Relaxed structures: R32 Ni3S2(10-11) on Pm-3m SrTiO3(100)

1 cell of Ni3S2(10-11) on 1 of SrTiO3(100), with [01-1-1] along [010]; the film is strained by −2.5% and −3.4% in the plane and +3.2% along its normal. The learned potential PET-MAD placed the film on the substrate, for up to three pairs of terminations. DFT then relaxed up to 6 Å on each side of the interface, with the rest of the substrate held and the rest of the film rigid, and the same atoms of each slab alone.

The interface (9 Ni, 15 O, 6 S, 5 Sr and 5 Ti atoms), relaxed in r2SCAN+rVV10:
40
Lattice="3.902 0 0 0 3.902 0 0 0 43.2" pbc="T T F"
O 1.989 0.035 6.538
O 0.046 1.979 6.544
Ti 1.89 1.905 6.631
Sr 3.867 3.886 8.372
O 1.97 1.957 8.472
O 1.979 0.001 10.423
Ti 1.908 1.948 10.44
O 0.022 1.952 10.422
Sr 0 0 12.362
O 1.951 1.951 12.362
O 1.951 0 14.313
O 0 1.951 14.313
Ti 1.951 1.951 14.313
Sr 0 0 16.264
O 1.951 1.951 16.264
O 1.951 0 18.215
O 0 1.951 18.215
Ti 1.951 1.951 18.215
Sr 0.001 0.013 20.122
O 1.952 1.938 20.158
O 0.002 1.981 22.094
Ti 1.953 1.997 22.136
O 1.953 3.901 22.096
Sr 0.005 0.101 23.852
O 1.952 1.854 24.07
Ni 1.926 1.853 26.132
S 3.877 2.746 26.406
Ni 3.86 0.789 27.305
S 1.946 0.838 28.333
Ni 0.97 2.773 28.39
Ni 1.988 1.777 30.382
S 0.034 2.76 30.42
Ni 0.02 0.779 31.442
S 2.008 0.793 32.48
Ni 1.022 2.747 32.5
Ni 2.053 1.706 34.492
S 0.093 2.728 34.534
Ni 0.067 0.765 35.605
Ni 1.171 2.761 36.52
S 2.038 0.812 36.664

The strained slab of R32 Ni3S2(10-11) alone (9 Ni and 6 S atoms), relaxed in r2SCAN+rVV10:
15
Lattice="3.902 0 0 0 3.902 0 0 0 24" pbc="T T F"
S 0.07 2.758 6.772
Ni 2.015 1.89 6.922
Ni 0.021 0.784 7.839
S 1.99 0.806 8.903
Ni 0.968 2.769 8.951
Ni 1.995 1.743 10.941
S 0.044 2.731 10.972
Ni 0.031 0.745 12.003
S 2.019 0.759 13.041
Ni 1.033 2.713 13.061
Ni 2.064 1.673 15.053
S 0.104 2.694 15.096
Ni 0.078 0.731 16.167
Ni 1.183 2.727 17.082
S 2.049 0.778 17.226

The interface (9 Ni, 15 O, 6 S, 5 Sr and 5 Ti atoms), relaxed in r2SCAN+rVV10:
40
Lattice="3.902 0 0 0 3.902 0 0 0 43.2" pbc="T T F"
O 1.948 1.948 6.507
Sr 0.004 0.002 6.716
Ti 1.952 1.952 8.408
O 3.901 1.949 8.453
O 1.95 3.9 8.452
O 1.95 1.949 10.419
Sr 0.002 0.001 10.461
O 1.951 0 12.354
O 0 1.951 12.354
Ti 1.951 1.951 12.354
Sr 0 0 14.305
O 1.951 1.951 14.305
O 1.951 0 16.256
O 0 1.951 16.256
Ti 1.951 1.951 16.256
Sr 0 0 18.207
O 1.951 1.951 18.207
O 1.949 0.008 20.136
Ti 1.96 1.928 20.142
O 3.9 1.955 20.161
O 1.951 1.98 22.098
Sr 0.009 3.858 22.142
O 1.95 0.031 23.859
Ti 1.97 1.839 23.982
O 3.899 1.909 24.155
Ni 3.857 1.766 26.225
S 1.898 2.703 26.441
Ni 1.889 0.737 27.372
S 3.874 0.781 28.391
Ni 2.896 2.718 28.449
Ni 0.005 1.72 30.442
S 1.955 2.704 30.474
Ni 1.938 0.721 31.499
S 0.024 0.735 32.538
Ni 2.94 2.689 32.558
Ni 0.069 1.648 34.55
S 2.012 2.67 34.592
Ni 1.985 0.707 35.663
Ni 3.09 2.703 36.578
S 0.054 0.754 36.722
